Relaxed point defects in La3Ir2 (R-3)

Each is one defect in a periodic cell, named by the atoms that it adds and removes. Nearby atoms may have rearranged, and its site needn't be the most stable one. Unless it was free, the lattice is the bulk crystal's, which may come from another functional.

One La vacancy (Ir24La35), relaxed in PBEsol:
59
Lattice="0 10.1792 5.6944 8.8154 -5.0896 5.6944 8.8154 5.0896 -5.6944" pbc="T T T"
La 8.815 5.09 -2.737
Ir 9.757 2.46 -1.744
Ir 6.067 5.589 -1.744
Ir 10.622 7.22 -1.744
La 6.709 2.476 -1.31
La 12.132 4.573 -1.31
La 7.605 8.22 -1.31
La 14.58 -0.499 1.071
La 1.093 2.891 1.071
La 10.773 12.876 1.071
La 5.639 -0.631 1.229
La 9.864 3.08 1.16
La 6.551 5.186 1.16
La 15.358 5.199 1.229
La 10.031 7.002 1.16
La 5.449 10.701 1.229
Ir 11.367 0.407 1.523
Ir 3.484 5.221 1.523
Ir 11.595 9.641 1.523
Ir 2.753 0.334 1.625
Ir 7.208 2.038 1.584
Ir 15.966 2.217 1.625
Ir 12.262 5.224 1.584
Ir 6.976 8.007 1.584
Ir 7.728 12.718 1.625
La 4.432 2.575 2.242
La 13.184 2.551 2.242
La 8.83 10.143 2.242
La 8.801 0.038 3.32
La 4.448 7.628 3.32
La 13.197 7.603 3.32
Ir 9.906 -2.534 3.937
Ir 1.668 7.957 3.937
Ir 14.873 9.846 3.937
Ir 6.034 0.543 4.039
Ir 10.657 2.17 3.976
Ir 5.366 4.955 3.976
Ir 14.143 4.954 4.039
Ir 10.423 8.144 3.976
Ir 6.269 9.771 4.039
La 12.181 -0.523 4.332
La 2.272 4.981 4.332
La 11.993 10.811 4.332
La 7.598 3.179 4.398
La 11.079 4.991 4.398
La 7.769 7.099 4.398
La 6.86 -2.699 4.491
La 16.538 7.29 4.491
La 3.048 10.678 4.491
La 4.407 2.547 5.629
La 13.222 2.543 5.629
La 8.817 10.179 5.629
La 10.025 1.958 6.87
La 5.498 5.608 6.87
La 10.923 7.703 6.87
Ir 7.009 2.963 7.304
Ir 11.56 4.588 7.304
Ir 7.877 7.717 7.304
La 8.815 5.09 8.296

One Ir vacancy (Ir23La36), relaxed in PBEsol:
59
Lattice="0 10.1792 5.6944 8.8154 -5.0896 5.6944 8.8154 5.0896 -5.6944" pbc="T T T"
La 8.839 5.107 -2.305
Ir 9.66 2.372 -1.65
Ir 6.045 5.555 -1.613
Ir 10.677 7.265 -1.627
La 6.666 2.554 -1.3
La 7.607 8.256 -1.256
La 12.156 4.57 -1.216
La 4.401 7.609 0.008
La 5.47 10.711 1.178
La 14.386 -0.651 1.264
La 1.016 3.069 1.253
La 9.848 3.07 1.268
La 6.562 5.17 1.273
La 15.35 5.187 1.257
La 10.066 6.997 1.255
La 10.966 12.83 1.268
La 5.563 -0.628 1.429
Ir 7.141 1.965 1.523
Ir 11.341 0.39 1.628
Ir 12.297 5.221 1.649
Ir 6.997 8.025 1.627
Ir 11.62 9.673 1.627
Ir 7.802 12.777 1.646
Ir 2.524 0.409 1.66
Ir 15.994 1.99 1.663
Ir 3.503 5.27 1.651
La 8.858 10.158 2.238
La 13.217 2.526 2.313
La 4.387 2.569 2.293
La 8.792 -0.003 3.377
La 4.464 7.686 3.393
La 13.218 7.651 3.382
Ir 9.697 -2.706 4.041
Ir 5.362 4.994 4.049
Ir 6.012 0.518 4.066
Ir 10.665 2.143 4.056
Ir 14.169 4.955 4.054
Ir 1.648 8.15 4.07
Ir 10.407 8.176 4.071
Ir 15.082 9.768 4.054
La 6.656 -2.656 4.445
La 12.15 -0.543 4.439
La 7.613 3.172 4.417
La 2.274 5.035 4.422
La 11.113 4.985 4.448
La 7.831 7.007 4.383
La 16.59 7.077 4.401
La 11.987 10.824 4.418
La 3.063 10.834 4.477
La 4.427 2.589 5.686
La 17.552 10.136 5.709
La 8.809 10.177 5.688
La 5.468 5.681 6.943
La 10.033 1.924 6.952
La 10.955 7.723 6.966
Ir 6.962 2.957 7.313
Ir 7.836 7.807 7.251
Ir 11.674 4.549 7.393
La 8.809 5.09 7.99
